Relaxed structures: amorphous Al50Ba24Si18La8 oxynitride with 22% N

A learned potential made each cell by melting and quenching, and DFT then relaxed it at 0 K.

A cell of the glass, with its volume free (Al21Ba10La3N12O44Si8), relaxed in r2SCAN+rVV10:
98
Lattice="11.2028 0 0 0 11.2028 0 0 0 11.2028" pbc="T T T"
Al 10.342 6.673 0.069
O 0.255 0.885 0.227
La 6.666 3.103 0.344
O 2.378 9.854 0.347
N 6.229 5.8 0.485
O 10.47 5.026 0.689
La 1.723 4.998 0.944
O 0.612 7.248 0.884
Al 2.127 8.214 0.928
O 3.34 6.892 1.014
O 9.043 7.598 0.989
O 7.123 10.076 0.955
N 2.647 2.447 1.07
O 5.199 1.267 1.314
O 8.703 3.049 1.373
Al 1.085 1.661 1.538
Al 4.953 6.599 1.544
Al 7.536 6.63 1.477
Si 4.006 2.193 2.033
Ba 9.088 0.607 2.169
O 0.217 3.053 2.154
O 4.783 3.714 2.219
Al 9.607 4.31 2.164
N 6.219 7.773 2.271
O 10.782 9.717 2.339
Si 6.848 9.348 2.355
O 8.425 5.604 2.524
Al 9.693 8.375 2.516
O 1.145 0.418 2.757
N 1.926 8.533 2.829
Al 5.563 0.612 3.133
Si 1.009 9.98 3.091
O 1.291 5.29 3.235
O 8.278 9.185 3.173
O 5.687 10.072 3.239
O 4.691 6.057 3.305
O 7.097 1.221 3.529
N 3.958 1.413 3.504
Al 0.936 6.989 3.548
Si 5.102 4.471 3.675
O 10.427 7.335 3.7
Al 0.547 3.735 3.793
O 10.038 4.164 3.968
Al 5.426 7.695 3.999
O 6.562 4.463 4.306
Al 0.774 0.865 4.527
Al 2.574 8.761 4.573
O 10.259 0.786 4.715
O 4 3.993 4.78
N 1.407 10.249 4.805
Al 3.329 2.338 4.907
N 1.46 2.547 4.896
La 8.594 6.112 4.894
O 4.21 8.473 5.008
O 1.693 7.288 5.133
O 6.619 7.278 5.176
Ba 8.284 2.461 5.257
Ba 10.11 9.913 6.329
O 3.942 1.558 6.357
Ba 5.052 5.654 6.541
Al 1.238 6.962 6.773
O 9.005 7.694 6.779
O 11.135 5.803 6.927
O 6.364 3.452 7.046
Ba 6.579 8.849 7.218
O 8.482 5.133 7.276
Ba 1.172 3.576 7.38
Ba 2.89 10.583 7.373
Al 5.049 2.31 7.484
O 0.896 8.486 7.534
O 2.663 6.354 7.639
Al 9.67 6.446 7.836
O 3.871 3.652 7.902
O 8.169 10.703 8.032
N 8.633 2.506 8.087
Si 7.665 3.886 8.055
O 5.821 1.043 8.423
O 4.162 8.501 8.49
Al 7.625 1.06 8.691
Si 3.37 7.162 8.932
Al 0.554 8.185 9.248
Si 3.854 4.302 9.39
O 6.825 7.393 9.411
N 2.465 0.785 9.55
N 7.029 4.528 9.491
N 4.47 5.888 9.476
N 10.32 7.019 9.49
O 0.194 9.811 9.787
O 2.258 3.999 9.889
O 2.112 7.535 9.921
Si 6.259 5.98 9.975
Ba 8.772 9.506 10.199
Ba 9.982 2.752 10.321
O 4.499 3.119 10.324
O 7.84 1.181 10.466
Al 2.891 2.255 10.462
Al 1.325 10.92 10.56
Ba 4.916 10.59 10.666

A cell of the glass, with its volume free (Al21Ba10La4N13O44Si8), relaxed in r2SCAN+rVV10:
100
Lattice="11.52 0 0 0 11.52 0 0 0 11.52" pbc="T T T"
O 1.954 7.579 0.215
O 4.542 8.876 0.435
Al 2.84 9.061 0.619
Si 10.089 7.838 0.653
Ba 7.889 0.305 0.833
O 8.559 7.221 0.908
La 0.281 10.534 0.976
N 6.554 4.004 1.295
La 8.966 4.748 1.251
Al 11.13 2.595 1.364
O 4.537 5.939 1.664
O 0.492 1.162 1.8
O 9.452 2.317 1.99
Ba 6.286 7.817 1.975
O 10.933 8.239 1.977
Ba 2.028 5.887 2.109
O 11.409 4.146 2.231
N 2.339 9.931 2.158
Si 5.344 4.664 2.26
O 4.206 3.646 2.888
O 8.017 9.865 3.104
Ba 2.587 1.071 3.248
O 6.207 5.326 3.539
O 8.773 5.501 3.459
Al 9.236 2.254 3.751
Al 2.411 9.227 3.759
Al 0.124 4.14 3.977
O 7.73 3.12 4.066
O 2.065 7.601 4.123
O 1.818 3.778 4.24
Si 7.568 4.734 4.232
Ba 9.721 7.764 4.183
O 8.972 0.613 4.305
Si 7.979 10.81 4.421
Al 3.544 3.783 4.538
O 10.537 2.974 4.707
O 0.069 5.749 4.768
O 6.506 11.272 4.867
O 2.82 10.213 5.099
O 3.851 2.196 5.231
Al 1.158 6.948 5.452
O 4.323 4.85 5.593
O 8.731 9.979 5.678
O 7.518 5.005 5.812
O 1.391 1.015 5.877
Ba 6.286 2.093 6.101
O 0.115 8.111 6.298
O 5.546 7.156 6.503
Al 2.173 11.061 6.502
Al 2.797 1.902 6.596
Ba 5.213 9.865 6.612
Al 4.134 6.077 6.743
O 2.274 6.421 6.69
Ba 10.454 0.601 6.76
Al 7.087 6.375 6.774
O 8.517 7.381 6.845
Ba 0.096 4.13 7.085
Al 8.789 9.068 7.154
O 3.49 0.426 7.311
O 2.535 3.24 7.638
Si 0.254 8.876 7.772
N 1.317 10.199 7.782
N 6.322 0.3 8.231
O 8.026 2.756 8.162
O 7.441 9.258 8.296
N 10.211 9.393 8.264
O 7.046 5.582 8.412
Al 2.209 6.476 8.483
O 11.283 2.129 8.558
N 3.951 5.963 8.594
Al 8.261 4.295 8.884
O 9.833 5.077 8.933
N 1.167 7.956 8.981
O 4.015 9.272 9.127
Si 7.166 10.666 9.12
Al 7.421 1.486 9.22
Al 2.249 9.484 9.233
Al 5.534 5.883 9.446
N 8.546 0.001 9.649
N 1.204 5.35 9.628
La 2.983 3.789 9.745
La 8.624 7.361 9.71
Al 10.029 10.486 9.839
Ba 4.189 0.449 9.903
Si 0.177 1.825 10.096
O 6.179 7.322 10.235
O 1.816 1.838 10.317
Al 11.047 4.794 10.268
O 5.293 4.399 10.379
Al 5.208 8.789 10.352
O 11.157 0.264 10.476
Al 0.819 7.012 10.547
O 6.36 10.128 10.472
O 7.881 4.346 10.611
N 6.493 1.949 10.746
O 2.131 10.138 10.876
N 11.024 3.114 11.106
Si 6.478 3.558 11.199
N 10.712 6.447 11.247
N 9.965 9.202 11.154

A cell of the glass, with its volume free (Al21Ba11La3N12O43Si7), relaxed in r2SCAN+rVV10:
97
Lattice="11.3625 0 0 0 11.3625 0 0 0 11.3625" pbc="T T T"
O 0.093 10.178 0.085
N 2.292 0.035 0.161
O 8.606 4.587 0.176
Al 6.033 1.141 0.62
Si 3.102 1.506 0.602
Al 0.754 3.009 0.648
N 5.865 8.634 0.64
Al 8.184 2.954 0.72
O 6.447 2.867 0.854
Si 5.084 7.174 0.861
O 8.252 9.424 1.113
Al 7.791 5.915 1.231
Ba 9.529 0.315 1.289
O 1.885 6.008 1.329
O 6.048 5.935 1.389
Al 1.442 10.298 1.441
O 4.444 1.024 1.531
O 1.66 8.57 1.649
N 2.098 2.333 1.744
O 11.243 4.066 1.719
O 6.932 0.25 1.822
Al 6.617 9.865 1.836
Ba 10.244 8.022 1.895
Si 2.325 7.246 2.251
O 4.017 7.284 2.295
O 8.861 2.836 2.363
N 8.81 5.828 2.706
O 0.275 11.173 2.654
Al 9.852 4.277 2.804
O 2.651 10.823 2.794
Al 1.617 0.951 2.899
Al 4.359 11.249 2.974
O 5.436 9.871 3.147
La 1.657 4.181 3.501
Ba 5.627 3.062 3.615
O 3.881 4.887 3.575
O 1.69 6.996 3.76
Al 4.649 6.389 3.918
Al 8.096 6.559 4.194
O 10.721 4.146 4.345
O 1.587 1.799 4.422
O 8.697 8.215 4.37
N 4.314 0.804 4.512
O 6.315 6.444 4.471
Ba 9.861 1.777 5.128
Si 3.002 1.408 5.347
O 3.92 7.158 5.327
Ba 0.576 9.867 5.357
O 9.365 10.587 5.354
Al 2.225 6.815 5.478
O 8.352 5.699 5.7
Ba 4.8 9.75 5.735
Si 8.826 9.111 5.771
O 1.704 5.183 6.008
N 3.44 2.826 6.095
O 5.947 4.166 6.152
Al 6.689 5.705 6.217
O 2.166 0.313 6.321
O 7.373 9.129 6.577
Ba 10.519 5.808 6.714
O 1.644 7.885 6.711
O 9.989 8.42 6.699
Al 2.356 3.888 7.02
Al 4.814 3.372 7.188
O 9.427 2.009 7.47
O 6.447 6.546 7.732
Al 1.982 0.779 8.037
Al 6.697 8.28 8.029
O 4.987 8.734 8.098
O 1.528 2.7 8.205
N 3.573 4.467 8.332
O 5.671 2.446 8.398
La 3.516 6.906 8.391
O 3.616 0.475 8.516
Ba 7.648 0.375 8.618
N 0.733 11.208 8.954
Ba 11.184 8.71 9.089
O 9.681 5.212 9.165
La 10.357 2.747 9.271
O 7.564 9.029 9.374
Al 4.701 1.42 9.477
Al 2.569 3.474 9.586
O 1.686 6.978 9.757
Ba 5.862 4.513 10.182
Ba 4.084 9.8 10.265
N 5.8 0.346 10.409
Si 0.789 0.173 10.617
N 3.631 2.455 10.64
Si 9.41 5.819 10.626
O 8.606 1.947 10.72
O 1.313 4.19 10.657
O 4.355 6.705 10.854
N 0.056 1.635 11.079
Al 1.187 5.931 11.059
N 8.299 6.96 11.149
Al 7.491 8.561 11.064
O 10.839 6.325 11.251

A cell of the glass, with its volume free (Al22Ba10La3N13O44Si8), relaxed in r2SCAN+rVV10:
100
Lattice="11.3011 0 0 0 11.3011 0 0 0 11.3011" pbc="T T T"
O 0.433 1.304 0.01
O 5.593 10.127 0.242
Ba 10.294 7.098 0.38
N 3.628 6.039 0.52
O 6.444 4.737 0.625
Si 8.061 4.5 0.823
Ba 3.397 8.903 0.754
Al 6.32 0.257 0.872
La 10.387 10.888 1.113
O 8.347 2.887 1.167
Ba 4.011 2.659 1.381
O 1.83 11.033 1.451
O 1.441 5.264 1.551
O 8 11.266 1.582
O 6.745 8.372 1.718
O 8.782 5.389 1.986
Si 2.941 5.829 2.084
Al 8.242 9.351 2.211
O 6.059 1.367 2.261
Al 7.815 1.669 2.343
N 9.985 8.865 2.295
O 3.929 4.796 2.858
Al 1.382 0.524 3.049
O 2.693 7.129 3.013
O 2.115 2.122 3.114
Ba 10.986 3.657 3.061
N 10.873 0.647 3.174
Si 5.997 8.602 3.232
N 4.441 9.185 3.338
O 8.46 1.888 3.91
O 5.706 7.092 3.902
N 7.375 9.33 3.885
La 8.128 6.391 4.093
O 2.011 10.668 4.175
Al 3.902 7.511 4.293
Al 4.673 4.671 4.448
Al 9.761 0.861 4.614
Ba 11.292 9.097 4.589
Al 3.585 10.135 4.587
Al 2.485 2.785 4.7
O 6.435 4.546 4.768
O 4.187 3.054 4.851
O 1.575 4.293 4.915
O 9.577 4.803 5.008
Ba 6.241 1.482 5.32
O 3.814 5.988 5.306
Si 8.072 9.448 5.447
O 8.973 8.055 5.6
N 9.12 10.75 5.62
O 4.306 11.273 5.636
O 3.158 8.608 5.696
O 1.779 1.857 5.982
Al 2.27 5.396 6.079
N 10.196 1.799 6.222
Al 9.576 3.54 6.233
Si 6.823 4.65 6.365
O 6.838 9.528 6.558
O 7.342 6.122 6.672
O 7.915 3.54 6.828
N 1.266 6.824 6.766
Al 0.473 2.467 6.989
Si 2.101 8.303 7.052
Al 9.266 0.407 7.235
O 5.497 4.203 7.166
La 2.824 0.228 7.296
N 1.227 9.683 7.438
O 10.826 3.971 7.474
Ba 9.947 6.56 7.499
O 7.528 0.764 7.707
N 2.859 4.791 7.774
Ba 5.538 7.501 7.913
Al 6.626 10.584 7.973
Si 4.286 4.09 8.307
O 3.009 7.782 8.38
O 1.208 1.943 8.507
Al 2.017 6.258 8.463
O 4.994 10.948 8.49
N 4.216 2.451 8.769
N 9.894 10.996 8.827
Al 0.091 9.859 8.884
O 7.194 9.415 9.205
Ba 7.13 3.008 9.34
O 10.271 8.434 9.306
O 5.035 4.971 9.51
Al 2.545 2.351 9.568
Al 8.933 9.607 9.575
Al 4.696 0.864 9.719
O 1.114 6.064 9.963
Ba 10.813 3.223 10.058
N 3.025 0.753 10.444
O 0.972 10.143 10.478
O 5.923 7.374 10.56
O 2.147 3.572 10.725
O 8.811 4.794 10.697
O 5.987 1.322 10.818
Al 2.105 5.239 11.142
Al 5.299 5.816 11.056
Al 6.718 8.835 11.072
Si 1.627 0.214 11.165
O 8.479 9.205 11.288

A cell of the glass, with its volume free (Al22Ba10La4N12O45Si7), relaxed in r2SCAN+rVV10:
100
Lattice="11.4459 0 0 0 11.4459 0 0 0 11.4459" pbc="T T T"
O 11.027 4.288 0.048
O 9.54 6.415 0.007
Al 5.276 3.518 0.272
Al 2.387 3.217 0.368
O 3.907 2.397 0.485
O 7.909 4.401 0.635
O 2.838 4.878 0.579
Al 4.746 8.442 0.591
O 3.523 9.712 0.655
O 0.504 6.779 0.797
O 9.444 11.02 0.947
Ba 9.509 2.246 1.134
O 7.632 8.456 1.165
Ba 0.276 9.459 1.153
Al 4.002 5.868 1.526
O 1.234 2.616 1.576
Al 8.966 7.216 1.607
N 5.408 4.66 1.715
O 2.306 0.162 1.793
Si 7.095 4.849 1.996
Si 3.41 10.448 2.131
N 4.87 7.693 2.252
Si 1.675 1.436 2.63
N 7.695 6.297 2.61
Al 6.639 7.777 2.627
La 0.67 5.051 2.745
O 2.709 6.335 2.696
O 9.999 8.169 2.683
O 4.788 11.055 2.69
O 7.488 3.61 3.002
Ba 8.504 10.579 3.105
O 0.324 0.802 3.242
O 2.711 9.357 3.169
Ba 5.355 2.161 3.352
Al 3.431 7.701 3.438
O 2.735 2.07 3.664
N 10.186 4.878 3.969
N 9.131 1.809 4.146
Al 8.858 3.668 4.122
O 6.992 8.695 4.07
Al 10.759 1.18 4.621
O 1.645 4.981 4.909
Ba 8.943 7.223 4.922
Ba 5.096 10.037 5.124
O 3.249 7.521 5.2
Ba 0.855 9.296 5.222
O 10.307 10.984 5.206
Al 8.14 1.826 5.712
O 6.721 0.76 5.792
O 0.306 2.019 5.832
La 2.609 3.047 5.833
O 8.033 3.623 5.787
Al 2.307 6.199 5.992
O 2.582 10.763 6.011
O 4.78 2.491 6.226
Ba 10.534 4.765 6.707
O 0.849 6.969 6.709
Al 9.73 11.125 6.861
O 9.073 1.31 7.144
Al 5.59 1.187 7.156
O 3.034 5.094 7.184
O 9.023 9.597 7.189
Al 0.465 1.553 7.531
Ba 6.242 4.42 7.504
Si 2.937 11.353 7.472
O 2.236 1.384 7.688
N 4.597 11.16 7.75
O 11.288 11.336 7.711
O 9.261 7.086 7.85
Al 0.619 7.234 8.444
Si 9.375 8.584 8.446
N 11.098 2.816 8.497
O 6.181 1.942 8.634
O 11.14 8.745 8.568
Al 9.403 2.261 8.749
O 4.99 6.664 8.728
O 2.218 10.408 8.684
La 4.122 8.817 8.809
O 2.241 7.652 9.041
Al 0.48 10.301 8.985
N 8.338 3.775 9.331
La 2.859 5.39 9.536
N 0.222 5.763 9.531
Al 0.201 3.839 9.843
N 8.784 9.246 9.903
N 8.791 1.096 10.023
Al 7.351 2.259 9.958
O 1.837 3.3 10.162
O 5.225 4.581 10.237
Si 5.596 6.205 10.19
N 7.15 6.628 10.404
O 11.253 10.757 10.469
Ba 4.755 0.42 10.59
Al 8.293 5.191 10.559
Al 9.432 10.926 10.627
O 5.74 9.123 10.719
Al 7.444 8.417 10.803
Si 11.119 5.941 11.17
O 4.397 6.856 11.227
O 6.424 2.204 11.443

A cell of the glass, with its volume free (Al21Ba10La3N12O44Si8), relaxed in r2SCAN+rVV10:
98
Lattice="11.2255 0 0 0 11.2255 0 0 0 11.2255" pbc="T T T"
Si 0.155 4.321 0.041
O 0.313 11.22 0.041
Al 10.218 10.063 0.051
N 6.603 10.592 0.146
Al 10.021 7.148 0.188
Al 4.944 9.834 0.225
O 2.243 1.72 0.385
O 3.67 6.292 0.579
Ba 1.998 8.402 0.847
Al 7.169 7.588 1.067
N 5.424 8.282 1.143
La 7.199 3.47 1.171
O 6.314 5.929 1.25
O 3.665 10.463 1.271
N 8.54 1.235 1.377
Si 4.866 6.754 1.546
Ba 3.171 3.993 1.583
Al 3.11 0.809 1.668
O 0.347 4.277 1.67
O 9.643 9.739 1.745
N 10.678 7.124 1.931
La 11.065 1.774 1.951
O 4.538 1.709 2.396
Al 8.768 11.083 2.508
O 7.863 7.906 2.629
Al 0.014 5.627 2.8
Al 9.585 8.245 2.825
O 1.88 0.934 2.978
O 4.405 6.374 3.123
O 7.126 3.963 3.299
O 1.707 5.892 3.354
O 2.744 8.366 3.505
O 10.236 0.226 3.604
Ba 5.497 9.67 3.658
O 0.439 2.831 3.914
Si 2.939 6.815 3.902
O 7.85 10.981 3.993
Si 4.497 1.65 4.061
O 10.111 5.055 4.082
O 3.38 2.86 4.409
O 3.972 0.214 4.525
Al 1.847 2.001 4.46
Ba 7.483 6.263 4.556
O 9.761 8.291 4.598
Al 7.309 2.978 4.725
Ba 1.207 10.083 4.669
Al 10.282 3.412 4.807
Si 9.148 0.478 4.868
O 5.828 2.072 4.88
N 8.912 2.16 4.948
O 3.126 6.501 5.473
O 7.19 8.804 5.903
Al 8.988 9.07 6.017
O 1.651 1.323 6.059
O 7.25 4.166 6.051
Ba 0.004 6.359 6.224
N 9.503 10.807 6.239
O 10.999 3.668 6.324
Ba 4.418 4.304 6.376
O 1.301 8.58 6.748
O 5.511 7.168 7.093
Si 6.216 8.647 7.238
O 4.972 9.764 7.232
La 3.218 7.867 7.458
O 9.539 8.126 7.459
Si 1.975 1.537 7.654
Al 7.666 4.23 7.737
Ba 7.714 0.773 7.852
Al 10.81 2.998 7.877
O 2.65 3.038 7.986
O 2.735 0.172 8.126
Ba 11.196 10.095 8.31
O 9.116 3.286 8.389
O 3.006 5.743 8.406
N 8.288 5.776 8.434
O 6.175 3.632 8.459
N 0.547 1.601 8.597
O 0.16 4.615 8.56
N 7.086 8.83 8.644
Al 4.316 10.799 8.609
Al 8.408 7.539 8.735
O 5.231 1.008 8.915
Al 1.941 4.468 8.909
Al 9.681 4.909 9.197
Al 5.733 2.463 9.726
Ba 5.447 5.969 9.724
O 4.104 9.567 9.873
N 8.923 10.798 10.189
Al 7.598 9.47 10.263
Al 0.892 1.461 10.434
O 7.315 1.903 10.368
O 1.671 4.496 10.65
O 10.946 8.541 10.673
N 8.294 7.77 10.824
O 10.963 2.759 10.945
N 10.126 5.375 10.87
O 5.251 3.496 11.06
Si 7.847 0.554 11.184
